Relaxed structures from a DFT study of a neutral Zn atom on Ga's site in clean GaP(001)-2×4 with mixed dimers

They can include metastable forms and reference structures, such as a clean host or a free molecule. Learned potentials proposed many of the starting structures, and made any amorphous part.

A slab (Ga81H24P82Zn, net moment 0.8 μB), relaxed in r2SCAN+rVV10 with the first 56 atoms held:
188
Lattice="15.3776 0 0 0 15.3776 0 0 0 27.5" pbc="T T F"
H 0.835 0 6
H 3.01 0 6
H 6.854 0 6
H 8.524 0 6
H 10.698 0 6
H 14.543 0 6
H 3.01 3.844 6
H 4.679 3.844 6
H 6.854 3.844 6
H 10.698 3.844 6
H 12.368 3.844 6
H 14.543 3.844 6
H 0.835 7.689 6
H 3.01 7.689 6
H 6.854 7.689 6
H 8.524 7.689 6
H 10.698 7.689 6
H 14.543 7.689 6
H 3.01 11.533 6
H 4.679 11.533 6
H 6.854 11.533 6
H 10.698 11.533 6
H 12.368 11.533 6
H 14.543 11.533 6
P 1.922 0 6.929
P 5.767 0 6.929
P 9.611 0 6.929
P 13.455 0 6.929
P 1.922 3.844 6.929
P 5.767 3.844 6.929
P 9.611 3.844 6.929
P 13.455 3.844 6.929
P 1.922 7.689 6.929
P 5.767 7.689 6.929
P 9.611 7.689 6.929
P 13.455 7.689 6.929
P 1.922 11.533 6.929
P 5.767 11.533 6.929
P 9.611 11.533 6.929
P 13.455 11.533 6.929
Ga 1.922 1.922 8.288
Ga 5.767 1.922 8.288
Ga 9.611 1.922 8.288
Ga 13.455 1.922 8.288
Ga 1.922 5.767 8.288
Ga 5.767 5.767 8.288
Ga 9.611 5.767 8.288
Ga 13.455 5.767 8.288
Ga 1.922 9.611 8.288
Ga 5.767 9.611 8.288
Ga 9.611 9.611 8.288
Ga 13.455 9.611 8.288
Ga 1.922 13.455 8.288
Ga 5.767 13.455 8.288
Ga 9.611 13.455 8.288
Ga 13.455 13.455 8.288
P 0.018 1.944 9.645
P 3.848 1.893 9.648
P 7.709 1.948 9.635
P 0.018 5.742 9.643
P 7.706 5.74 9.64
P 0.018 9.628 9.645
P 3.848 9.579 9.647
P 7.708 9.636 9.634
P 0.018 13.431 9.643
P 7.707 13.429 9.639
P 11.563 1.893 9.653
P 3.851 5.797 9.653
P 11.561 5.796 9.652
P 11.563 9.578 9.652
P 3.85 13.486 9.65
P 11.561 13.486 9.652
Ga 3.895 0.003 11.045
Ga 7.721 0.002 10.97
Ga 11.638 0.002 11.047
Ga 0.085 3.846 11.017
Ga 3.878 3.842 10.996
Ga 7.741 3.841 11.023
Ga 11.594 3.846 10.989
Ga 0.044 7.683 10.996
Ga 7.699 7.691 10.983
Ga 0.079 11.53 11.012
Ga 3.855 11.529 10.979
Ga 7.763 11.53 11.011
Ga 11.597 11.531 10.983
Ga 0.038 15.375 10.989
Ga 3.917 7.692 11.057
Ga 11.633 7.687 11.052
P 9.664 0.004 12.328
P 9.684 3.847 12.343
P 5.801 3.855 12.321
P 9.66 7.683 12.328
P 5.798 11.535 12.31
P 9.69 11.527 12.343
P 5.824 0.001 12.365
P 13.541 3.846 12.363
P 1.96 3.851 12.399
P 1.945 7.674 12.396
P 5.826 7.677 12.375
P 13.554 7.68 12.425
P 1.954 11.53 12.396
P 13.539 11.532 12.363
P 1.938 15.374 12.393
P 13.554 15.373 12.425
Ga 9.661 1.93 13.686
Ga 5.814 1.96 13.665
Zn 5.787 5.749 13.685
Ga 9.667 5.765 13.701
Ga 5.813 9.612 13.66
Ga 9.661 9.602 13.684
Ga 5.803 13.438 13.672
Ga 9.678 13.454 13.674
Ga 1.927 1.933 13.756
Ga 13.564 1.947 13.756
Ga 13.564 5.738 13.775
Ga 1.935 5.755 13.798
Ga 1.928 9.607 13.754
Ga 13.562 9.629 13.754
Ga 1.925 13.444 13.765
Ga 13.563 13.428 13.767
P 3.882 1.946 15.032
P 11.604 1.939 15.028
P 7.736 1.959 15.025
P 7.732 5.74 14.979
P 11.607 5.733 15.046
P 3.884 9.62 15.032
P 7.734 9.638 15.023
P 11.602 9.624 15.028
P 3.882 13.429 15.046
P 7.741 13.435 14.988
P 11.603 13.427 15.044
P 3.887 5.736 15.054
P 0.054 1.936 15.233
P 0.054 9.62 15.231
P 0.055 13.441 15.249
P 0.047 5.751 15.259
Ga 3.874 0.011 16.327
Ga 11.617 0.005 16.332
Ga 3.852 7.673 16.328
Ga 7.736 7.659 16.283
Ga 11.616 7.687 16.33
Ga 7.738 15.373 16.294
Ga 3.915 3.844 16.428
Ga 11.54 3.824 16.431
Ga 7.747 3.893 16.388
Ga 3.931 11.512 16.42
Ga 11.541 11.514 16.423
Ga 7.741 11.556 16.389
Ga 0.053 0.01 16.626
Ga 0.05 7.697 16.63
Ga 0.055 3.834 16.678
Ga 0.057 11.52 16.666
P 5.81 7.632 17.6
P 9.668 7.638 17.601
P 5.816 15.332 17.608
P 9.669 15.331 17.603
P 5.869 3.867 17.783
P 9.61 3.862 17.802
P 5.87 11.561 17.784
P 9.609 11.564 17.79
P 2.079 0.037 17.954
P 13.408 0.033 17.961
P 2.079 3.804 18.033
P 13.384 3.807 18.009
P 2.064 7.724 17.976
P 13.402 7.719 17.962
P 2.094 11.503 18.007
P 13.386 11.503 17.999
Ga 3.115 5.784 18.831
Ga 12.35 5.781 18.83
Ga 3.126 13.481 18.823
Ga 12.353 13.477 18.828
Ga 3.258 9.585 18.949
Ga 12.218 9.589 18.944
Ga 5.932 1.845 19.012
Ga 9.547 1.835 19.02
Ga 3.266 1.904 18.966
Ga 12.212 1.896 18.967
Ga 5.918 9.528 18.997
Ga 9.55 9.53 19
Ga 5.618 5.809 19.187
Ga 9.843 5.816 19.196
Ga 5.626 13.509 19.191
Ga 9.851 13.513 19.195
Ga 7.725 6.772 20.111
Ga 7.735 14.472 20.119
P 7.738 1.427 20.512
P 7.734 9.111 20.476

A slab (Ga81H24P82Zn, net moment 0.9 μB), relaxed in r2SCAN+rVV10 with the first 56 atoms held:
188
Lattice="15.3776 0 0 0 15.3776 0 0 0 27.5" pbc="T T F"
H 0.835 0 6
H 3.01 0 6
H 6.854 0 6
H 8.524 0 6
H 10.698 0 6
H 14.543 0 6
H 3.01 3.844 6
H 4.679 3.844 6
H 6.854 3.844 6
H 10.698 3.844 6
H 12.368 3.844 6
H 14.543 3.844 6
H 0.835 7.689 6
H 3.01 7.689 6
H 6.854 7.689 6
H 8.524 7.689 6
H 10.698 7.689 6
H 14.543 7.689 6
H 3.01 11.533 6
H 4.679 11.533 6
H 6.854 11.533 6
H 10.698 11.533 6
H 12.368 11.533 6
H 14.543 11.533 6
P 1.922 0 6.929
P 5.767 0 6.929
P 9.611 0 6.929
P 13.455 0 6.929
P 1.922 3.844 6.929
P 5.767 3.844 6.929
P 9.611 3.844 6.929
P 13.455 3.844 6.929
P 1.922 7.689 6.929
P 5.767 7.689 6.929
P 9.611 7.689 6.929
P 13.455 7.689 6.929
P 1.922 11.533 6.929
P 5.767 11.533 6.929
P 9.611 11.533 6.929
P 13.455 11.533 6.929
Ga 1.922 1.922 8.288
Ga 5.767 1.922 8.288
Ga 9.611 1.922 8.288
Ga 13.455 1.922 8.288
Ga 1.922 5.767 8.288
Ga 5.767 5.767 8.288
Ga 9.611 5.767 8.288
Ga 13.455 5.767 8.288
Ga 1.922 9.611 8.288
Ga 5.767 9.611 8.288
Ga 9.611 9.611 8.288
Ga 13.455 9.611 8.288
Ga 1.922 13.455 8.288
Ga 5.767 13.455 8.288
Ga 9.611 13.455 8.288
Ga 13.455 13.455 8.288
P 0.015 1.942 9.64
P 3.854 1.891 9.647
P 7.706 1.949 9.639
P 0.018 5.744 9.644
P 7.707 5.739 9.639
P 0.014 9.631 9.638
P 3.854 9.578 9.647
P 7.706 9.633 9.64
P 0.017 13.433 9.642
P 7.706 13.428 9.639
P 11.563 1.894 9.653
P 3.852 5.796 9.653
P 11.561 5.796 9.652
P 11.563 9.577 9.653
P 3.852 13.485 9.65
P 11.56 13.486 9.652
Ga 0.039 0 10.987
Ga 3.888 0.002 11.045
Ga 7.723 0 10.974
Ga 11.642 0.002 11.048
Ga 0.101 3.843 11.02
Ga 3.828 3.839 10.993
Ga 7.761 3.846 11.02
Ga 11.609 3.847 10.991
Ga 0.06 7.692 10.997
Ga 7.717 7.684 10.98
Ga 0.079 11.531 11.008
Ga 3.848 11.529 10.979
Ga 7.764 11.53 11.014
Ga 11.601 11.531 10.983
Ga 3.865 7.692 11.056
Ga 11.647 7.686 11.053
P 9.667 0.003 12.328
P 5.794 3.848 12.311
P 9.694 3.843 12.344
P 9.667 7.687 12.328
P 5.796 11.528 12.309
P 9.692 11.528 12.344
P 5.821 0.004 12.362
P 1.956 3.86 12.404
P 13.551 3.852 12.367
P 1.935 7.669 12.398
P 5.815 7.681 12.363
P 13.562 7.675 12.427
P 1.951 11.536 12.396
P 13.541 11.532 12.362
P 1.936 15.37 12.394
P 13.555 15.375 12.426
Ga 1.921 1.947 13.731
Ga 5.809 1.948 13.686
Ga 9.668 1.925 13.69
Ga 5.782 5.747 13.705
Ga 9.683 5.765 13.685
Ga 1.919 9.595 13.726
Ga 5.807 9.62 13.683
Ga 9.667 9.607 13.688
Ga 5.799 13.436 13.674
Ga 9.681 13.454 13.676
Ga 13.571 1.951 13.756
Ga 13.585 5.74 13.796
Zn 1.901 5.761 13.773
Ga 13.568 9.625 13.752
Ga 1.92 13.445 13.763
Ga 13.564 13.429 13.766
P 3.873 1.942 15.03
P 11.608 1.939 15.03
P 7.739 1.954 15.025
P 3.867 5.725 15.042
P 7.746 5.743 14.992
P 11.604 5.734 15.049
P 3.872 9.618 15.029
P 7.738 9.641 15.023
P 11.607 9.624 15.029
P 3.878 13.427 15.045
P 7.74 13.435 14.985
P 11.604 13.427 15.045
P 0.058 1.942 15.232
P 0.057 9.615 15.229
P 0.06 5.75 15.269
P 0.053 13.441 15.252
Ga 3.873 0.008 16.327
Ga 11.616 0.005 16.333
Ga 3.87 7.666 16.316
Ga 7.735 7.678 16.301
Ga 11.618 7.688 16.333
Ga 7.736 15.367 16.299
Ga 3.939 3.841 16.423
Ga 11.54 3.825 16.434
Ga 7.74 3.871 16.404
Ga 3.927 11.509 16.418
Ga 11.54 11.514 16.424
Ga 7.74 11.56 16.394
Ga 0.051 0.017 16.621
Ga 0.035 7.678 16.617
Ga 0.043 3.853 16.667
Ga 0.054 11.514 16.66
P 5.813 7.635 17.611
P 9.67 7.639 17.603
P 5.813 15.329 17.61
P 9.667 15.33 17.603
P 5.873 3.86 17.799
P 9.608 3.865 17.801
P 5.866 11.564 17.782
P 9.607 11.564 17.79
P 2.077 0.036 17.954
P 13.405 0.035 17.964
P 2.087 3.807 18.01
P 13.378 3.803 18.02
P 2.072 7.715 17.951
P 13.396 7.724 17.975
P 2.091 11.5 18.006
P 13.385 11.502 18.002
Ga 3.116 5.781 18.819
Ga 12.347 5.782 18.832
Ga 3.124 13.478 18.823
Ga 12.352 13.477 18.828
Ga 3.252 9.576 18.935
Ga 12.214 9.591 18.947
Ga 5.926 1.836 19.023
Ga 9.549 1.833 19.023
Ga 3.266 1.907 18.958
Ga 12.205 1.897 18.966
Ga 5.904 9.537 19.002
Ga 9.56 9.532 19.006
Ga 5.61 5.808 19.197
Ga 9.843 5.818 19.202
Ga 5.624 13.507 19.195
Ga 9.852 13.511 19.197
Ga 7.723 6.773 20.108
Ga 7.736 14.466 20.121
P 7.738 1.421 20.514
P 7.731 9.113 20.468
